Relaxed structures: ScWO4

Films of ScWO4 with (010) faces were cut to different thicknesses. Each has the bulk's composition, and bare surfaces. Indices refer to the conventional cell of the ordered crystal (Cmmm). On the tetragonal axes of the simpler crystal in which Sc and W aren't told apart, (010) is of the type {110}. The in-plane lattice was held at the bulk's, and all atoms relaxed.

The (010) surface of ScWO4 (Cmmm), 3.5 Å film, relaxed in r2SCAN:
6
Lattice="3.0096 0 0 0 6.654 0 0 0 15.7125" pbc="T T F"
O 0 0 6.626
W 1.505 0 7.856
O 1.505 2 7.856
Sc 0 3.327 7.856
O 1.505 4.654 7.856
O 0 0 9.086

The (010) surface of ScWO4 (Cmmm), 3.5 Å film, relaxed in PBEsol:
6
Lattice="2.9842 0 0 0 6.6533 0 0 0 15.7125" pbc="T T F"
O 0 0 6.612
W 1.492 0 7.856
O 1.492 1.992 7.856
Sc 0 3.327 7.856
O 1.492 4.662 7.856
O 0 0 9.1

The (010) surface of ScWO4 (Cmmm), 6.9 Å film, relaxed in r2SCAN:
12
Lattice="3.0096 0 0 0 6.654 0 0 0 19.1855" pbc="T T F"
O 0 0 6.432
W 1.505 0 7.654
O 1.505 1.954 7.782
O 1.505 4.7 7.782
Sc 0 3.327 8.129
O 0 0 9.046
O 0 3.327 10.14
Sc 0 0 11.056
O 1.505 1.373 11.404
O 1.505 5.281 11.404
W 1.505 3.327 11.531
O 0 3.327 12.754

The (010) surface of ScWO4 (Cmmm), 6.9 Å film, relaxed in PBEsol:
12
Lattice="2.9842 0 0 0 6.6533 0 0 0 19.1855" pbc="T T F"
O 0 0 6.42
W 1.492 0 7.654
O 1.492 1.955 7.78
O 1.492 4.699 7.78
Sc 0 3.327 8.132
O 0 0 9.049
O 0 3.327 10.136
Sc 0 0 11.054
O 1.492 1.372 11.406
O 1.492 5.281 11.406
W 1.492 3.327 11.531
O 0 3.327 12.766

The (010) surface of ScWO4 (Cmmm), 10.4 Å film, relaxed in r2SCAN:
18
Lattice="3.0096 0 0 0 6.654 0 0 0 22.6585" pbc="T T F"
O 0 0 6.555
O 1.505 1.955 7.747
O 1.505 4.699 7.747
W 1.505 0 7.766
Sc 0 3.327 7.984
O 0 0 9.132
O 0 3.327 9.975
Sc 0 0 11.329
O 1.505 1.415 11.329
W 1.505 3.327 11.329
O 1.505 5.239 11.329
O 0 3.327 12.684
O 0 0 13.526
Sc 0 3.327 14.675
W 1.505 0 14.892
O 1.505 1.955 14.912
O 1.505 4.699 14.912
O 0 0 16.103

The (010) surface of ScWO4 (Cmmm), 10.4 Å film, relaxed in PBEsol:
18
Lattice="2.9842 0 0 0 6.6533 0 0 0 22.6585" pbc="T T F"
O 0 0 6.538
O 1.492 1.954 7.744
O 1.492 4.7 7.744
W 1.492 0 7.765
Sc 0 3.327 7.982
O 0 0 9.136
O 0 3.327 9.965
Sc 0 0 11.329
O 1.492 1.413 11.329
W 1.492 3.327 11.329
O 1.492 5.24 11.329
O 0 3.327 12.693
O 0 0 13.523
Sc 0 3.327 14.676
W 1.492 0 14.893
O 1.492 1.954 14.915
O 1.492 4.7 14.915
O 0 0 16.12

The (010) surface of ScWO4 (Cmmm), 13.9 Å film, relaxed in r2SCAN:
24
Lattice="3.0096 0 0 0 6.654 0 0 0 26.1316" pbc="T T F"
O 0 0 6.505
W 1.505 0 7.72
O 1.505 1.953 7.753
O 1.505 4.701 7.753
Sc 0 3.327 8.048
O 0 0 9.087
O 0 3.327 10.033
Sc 0 0 11.24
O 1.505 1.424 11.311
O 1.505 5.23 11.311
W 1.505 3.327 11.414
O 0 3.327 12.764
O 0 0 13.367
W 1.505 0 14.717
O 1.505 1.903 14.82
O 1.505 4.751 14.82
Sc 0 3.327 14.891
O 0 0 16.098
O 0 3.327 17.045
Sc 0 0 18.083
O 1.505 1.374 18.379
W 1.505 3.327 18.412
O 1.505 5.28 18.379
O 0 3.327 19.627

The (010) surface of ScWO4 (Cmmm), 13.9 Å film, relaxed in PBEsol:
24
Lattice="2.9842 0 0 0 6.6533 0 0 0 26.1316" pbc="T T F"
O 0 0 6.488
W 1.492 0 7.716
O 1.492 1.952 7.746
O 1.492 4.701 7.746
Sc 0 3.327 8.047
O 0 0 9.085
O 0 3.327 10.024
Sc 0 0 11.24
O 1.492 1.421 11.311
O 1.492 5.232 11.311
W 1.492 3.327 11.413
O 0 3.327 12.771
O 0 0 13.361
W 1.492 0 14.719
O 1.492 1.905 14.821
O 1.492 4.748 14.821
Sc 0 3.327 14.892
O 0 0 16.108
O 0 3.327 17.047
Sc 0 0 18.085
O 1.492 1.374 18.386
W 1.492 3.327 18.416
O 1.492 5.279 18.386
O 0 3.327 19.644
